Relaxed structures: Pm-3m RuAl(110) on Fd-3m Mg2GeO4(110)

4 cells of RuAl(110) on 1 of Mg2GeO4(110), with [001] along [1-10]; the film is strained by −2.4% and −2.4% in the plane and +1.9% along its normal. The learned potential PET-MAD placed the film on the substrate, for up to three pairs of terminations. DFT then relaxed up to 6 Å on each side of the interface, with the rest of the substrate held and the rest of the film rigid, and the same atoms of each slab alone.

The interface (24 Al, 14 Ge, 28 Mg, 56 O and 24 Ru atoms), relaxed in r2SCAN+rVV10:
146
Lattice="5.813 0 0 0 8.2208 0 0 0 46.08" pbc="T T F"
O 2.907 1.043 6.783
Mg 2.905 7.395 6.81
O 2.904 5.51 6.872
Ge 2.905 2.056 8.165
Mg 1.589 5.014 8.186
Mg 4.221 5.012 8.184
O 1.411 7.191 8.187
O 4.403 7.188 8.185
O 1.477 3.071 8.268
O 4.332 3.071 8.271
Ge 0 8.011 8.655
Mg 5.812 3.098 9.563
O 5.811 5.191 9.59
O 2.906 0.982 9.698
O 2.906 5.163 9.743
Mg 2.905 7.173 9.695
O -0.001 1.071 9.774
Ge 2.906 4.101 11.15
Ge 5.811 6.112 11.133
O 1.418 7.195 11.108
O 4.393 7.195 11.108
Mg 1.488 1.073 11.165
Mg 4.324 1.074 11.165
O 1.438 3.105 11.158
O 4.374 3.105 11.158
O 0 1.03 12.601
O 2.907 1.026 12.601
Mg 0 3.083 12.603
O 0 5.136 12.606
O 2.907 5.14 12.606
Mg 2.907 7.193 12.603
Ge 0 0 14.057
Ge 2.907 2.055 14.057
O 1.45 3.085 14.057
O 4.362 3.085 14.057
Mg 1.453 5.138 14.057
Mg 4.36 5.138 14.057
O 1.456 7.191 14.057
O 4.357 7.191 14.057
O 0 1.03 15.513
O 2.907 1.026 15.513
Mg 0 3.083 15.51
O 0 5.136 15.507
O 2.907 5.14 15.507
Mg 2.907 7.193 15.51
Mg 1.453 1.028 16.963
Mg 4.36 1.028 16.963
O 1.45 3.081 16.963
O 4.362 3.081 16.963
Ge 2.907 4.11 16.963
Ge 0 6.166 16.963
O 1.456 7.195 16.963
O 4.357 7.195 16.963
O 0 1.03 18.414
O 2.907 1.026 18.414
Mg 0 3.083 18.416
O 0 5.136 18.419
O 2.907 5.14 18.419
Mg 2.907 7.193 18.416
Ge 0 0 19.87
Ge 2.907 2.055 19.87
O 1.45 3.085 19.87
O 4.362 3.085 19.87
Mg 1.453 5.138 19.87
Mg 4.36 5.138 19.87
O 1.456 7.191 19.87
O 4.357 7.191 19.87
O 0 1.03 21.326
O 2.907 1.026 21.326
Mg 0 3.083 21.323
O 0 5.136 21.32
O 2.907 5.14 21.32
Mg 2.907 7.193 21.323
Ge 2.908 4.078 22.736
O 1.445 7.201 22.727
O 4.37 7.2 22.727
Mg 1.429 1.027 22.817
Mg 4.385 1.027 22.818
O 1.449 3.071 22.795
O 4.365 3.071 22.794
Ge 0.001 6.167 22.773
Mg 2.908 7.142 24.091
O 0.002 5.138 24.231
O 2.908 5.126 24.171
O 0.001 1.036 24.332
O 2.907 1.048 24.306
Mg 0.002 3.06 24.342
O 1.447 7.155 25.503
O 4.368 7.159 25.506
Ge 2.91 2.28 25.589
Mg 1.499 5.167 25.605
Mg 4.319 5.17 25.604
O 1.455 3.213 25.711
O 4.361 3.216 25.705
Ge 0.003 0.003 25.886
Mg 2.905 7.647 26.656
O 2.92 1.46 27.245
O 2.913 5.566 27.233
Ru 0.022 8.002 28.52
Al 1.451 1.831 28.615
Al 4.413 1.835 28.613
Ru 0.028 3.917 28.638
Al 1.478 5.949 28.642
Al 4.386 5.948 28.643
Ru 2.932 3.892 28.718
Ru 2.934 8.007 29.008
Ru 0.028 1.827 30.779
Ru 2.934 1.821 30.766
Al 1.475 3.86 30.813
Al 4.393 3.859 30.813
Ru 0.027 5.903 30.784
Ru 2.934 5.929 30.763
Al 1.402 7.969 30.911
Al 4.465 7.97 30.912
Al 1.478 1.814 32.93
Al 4.39 1.814 32.93
Ru 0.027 3.865 32.942
Ru 2.934 3.869 32.947
Al 1.474 5.917 32.933
Al 4.394 5.917 32.933
Ru 0.028 7.976 32.991
Ru 2.934 7.971 32.972
Ru 0.028 1.815 35.102
Ru 2.934 1.815 35.102
Al 1.481 3.87 35.086
Al 4.387 3.87 35.086
Ru 0.028 5.926 35.102
Ru 2.934 5.926 35.102
Al 1.481 7.981 35.086
Al 4.387 7.981 35.086
Al 1.481 1.813 37.236
Al 4.388 1.813 37.236
Ru 0.028 3.868 37.211
Ru 2.934 3.868 37.211
Al 1.481 5.923 37.236
Al 4.388 5.923 37.236
Ru 0.028 7.978 37.211
Ru 2.934 7.978 37.211
Al 1.483 3.869 39.325
Al 4.389 3.869 39.325
Al 1.483 7.979 39.325
Al 4.389 7.979 39.325
Ru 0.03 1.813 39.356
Ru 2.936 1.813 39.356
Ru 0.03 5.923 39.356
Ru 2.936 5.923 39.356

The strained slab of Pm-3m RuAl(110) alone (24 Al and 24 Ru atoms), relaxed in r2SCAN+rVV10:
48
Lattice="5.813 0 0 0 8.2208 0 0 0 24" pbc="T T F"
Al 1.484 1.83 6.68
Al 4.391 1.829 6.68
Ru 0.03 3.884 6.666
Ru 2.938 3.884 6.666
Al 1.484 5.939 6.68
Al 4.39 5.94 6.68
Ru 0.031 7.995 6.666
Ru 2.937 7.995 6.666
Ru 0.03 1.828 8.803
Ru 2.937 1.828 8.803
Al 1.484 3.883 8.798
Al 4.39 3.883 8.799
Ru 0.031 5.938 8.803
Ru 2.937 5.938 8.803
Al 1.484 7.994 8.798
Al 4.39 7.994 8.798
Al 1.484 1.829 10.931
Al 4.39 1.829 10.931
Ru 0.031 3.884 10.924
Ru 2.937 3.884 10.924
Al 1.484 5.939 10.931
Al 4.39 5.939 10.931
Ru 0.03 7.994 10.924
Ru 2.937 7.994 10.924
Ru 0.03 1.83 13.075
Ru 2.937 1.83 13.075
Al 1.483 3.885 13.06
Al 4.39 3.885 13.06
Ru 0.03 5.94 13.075
Ru 2.937 5.94 13.075
Al 1.483 7.995 13.06
Al 4.39 7.995 13.06
Al 1.484 1.827 15.209
Al 4.39 1.827 15.209
Ru 0.03 3.882 15.184
Ru 2.937 3.882 15.184
Al 1.484 5.938 15.209
Al 4.39 5.938 15.209
Ru 0.03 7.993 15.184
Ru 2.937 7.993 15.184
Ru 0.032 1.827 17.33
Ru 2.939 1.827 17.33
Al 1.485 3.883 17.298
Al 4.392 3.883 17.298
Ru 0.032 5.938 17.33
Ru 2.939 5.938 17.33
Al 1.485 7.993 17.298
Al 4.392 7.993 17.298

The interface (24 Al, 14 Ge, 28 Mg, 56 O and 24 Ru atoms), relaxed in r2SCAN+rVV10:
146
Lattice="5.813 0 0 0 8.2208 0 0 0 46.08" pbc="T T F"
O 5.524 0.49 6.574
Mg 3.732 8.115 6.646
O 2.497 1.212 6.906
Ge 0.138 8.104 8.108
Ge 2.799 2.208 8.247
O 4.234 3.234 8.243
O 1.515 7.002 8.173
O 4.389 6.987 8.157
O 1.434 3.309 8.299
Mg 1.44 5.15 8.642
Mg 4.329 5.1 8.585
Mg 5.754 2.958 9.531
O 0.042 0.932 9.582
Mg 2.935 7.283 9.621
O 2.915 1.078 9.7
O 5.776 5.124 9.844
O 2.908 5.2 9.873
Mg 1.46 1.031 11.14
Mg 4.362 1.029 11.146
O 1.438 3.066 11.174
O 4.372 3.061 11.167
Ge 2.903 4.057 11.234
Ge 5.807 6.214 11.237
O 1.457 7.21 11.167
O 4.354 7.224 11.169
O 0 1.03 12.632
O 2.907 1.026 12.632
Mg 0 3.083 12.634
O 0 5.136 12.637
O 2.907 5.14 12.637
Mg 2.907 7.193 12.634
Ge 0 0 14.088
Ge 2.907 2.055 14.088
O 1.45 3.085 14.088
O 4.362 3.085 14.088
Mg 1.453 5.138 14.088
Mg 4.36 5.138 14.088
O 1.456 7.191 14.088
O 4.357 7.191 14.088
O 0 1.03 15.544
O 2.907 1.026 15.544
Mg 0 3.083 15.541
O 0 5.136 15.538
O 2.907 5.14 15.538
Mg 2.907 7.193 15.541
Mg 1.453 1.028 16.994
Mg 4.36 1.028 16.994
O 1.45 3.081 16.994
O 4.362 3.081 16.994
Ge 2.907 4.11 16.994
Ge 0 6.166 16.994
O 1.456 7.195 16.994
O 4.357 7.195 16.994
O 0 1.03 18.445
O 2.907 1.026 18.445
Mg 0 3.083 18.448
Mg 2.907 7.193 18.448
O 0 5.136 18.45
O 2.907 5.14 18.45
Ge 0 0 19.901
Ge 2.907 2.055 19.901
O 1.45 3.085 19.901
O 4.362 3.085 19.901
Mg 1.453 5.138 19.901
Mg 4.36 5.138 19.901
O 1.456 7.191 19.901
O 4.357 7.191 19.901
O 0 1.03 21.357
O 2.907 1.026 21.357
Mg 0 3.083 21.354
O 0 5.136 21.351
O 2.907 5.14 21.351
Mg 2.907 7.193 21.354
Mg 1.453 1.031 22.809
Mg 4.361 1.031 22.809
O 1.447 3.084 22.819
O 4.366 3.083 22.819
Ge 2.907 4.099 22.801
Ge 0 6.155 22.804
O 1.445 7.19 22.792
O 4.368 7.19 22.792
O 2.907 1.016 24.241
Mg 2.907 7.16 24.198
O 0 1.003 24.306
O 0 5.149 24.279
O 2.907 5.136 24.262
Mg 0 3.056 24.365
Ge 2.907 2.204 25.597
O 1.464 3.163 25.695
O 4.35 3.163 25.695
Mg 1.447 5.094 25.7
Mg 4.367 5.094 25.7
O 1.461 7.113 25.658
O 4.354 7.113 25.658
Ge 0.001 8.14 25.706
O 2.907 1.237 27.035
Mg 2.907 7.56 26.953
O 0.001 0.538 27.345
Al 0.001 1.609 28.826
Ru 1.528 3.562 28.755
Ru 4.287 3.562 28.755
Al 2.908 1.384 28.868
Al 0.001 5.415 28.929
Al 2.908 5.621 28.958
Ru 1.307 7.519 29.009
Ru 4.508 7.519 29.009
Ru 1.451 1.412 30.946
Ru 4.364 1.412 30.946
Al 2.908 3.45 30.972
Al 0.001 3.453 30.954
Ru 1.453 5.495 31.04
Ru 4.363 5.495 31.04
Al 2.908 7.562 31.03
Al 0.001 7.56 31.147
Al 0.001 1.398 33.117
Al 2.908 1.407 33.108
Ru 1.451 3.448 33.13
Ru 4.365 3.448 33.13
Al 0.001 5.511 33.166
Al 2.908 5.503 33.158
Ru 1.468 7.572 33.171
Ru 4.348 7.572 33.171
Ru 1.455 1.399 35.294
Ru 4.361 1.399 35.294
Al 0.001 3.454 35.278
Al 2.908 3.454 35.278
Ru 1.455 5.51 35.294
Ru 4.361 5.51 35.294
Al 0.001 7.565 35.278
Al 2.908 7.565 35.278
Al 0.002 1.397 37.428
Al 2.908 1.397 37.428
Ru 1.454 3.452 37.403
Ru 4.361 3.452 37.403
Al 0.002 5.507 37.428
Al 2.908 5.507 37.428
Ru 1.454 7.562 37.403
Ru 4.361 7.562 37.403
Ru 1.457 1.397 39.548
Ru 4.363 1.397 39.548
Al 0.003 3.453 39.517
Al 2.909 3.453 39.517
Ru 1.457 5.507 39.548
Ru 4.363 5.507 39.548
Al 0.003 7.563 39.517
Al 2.909 7.563 39.517
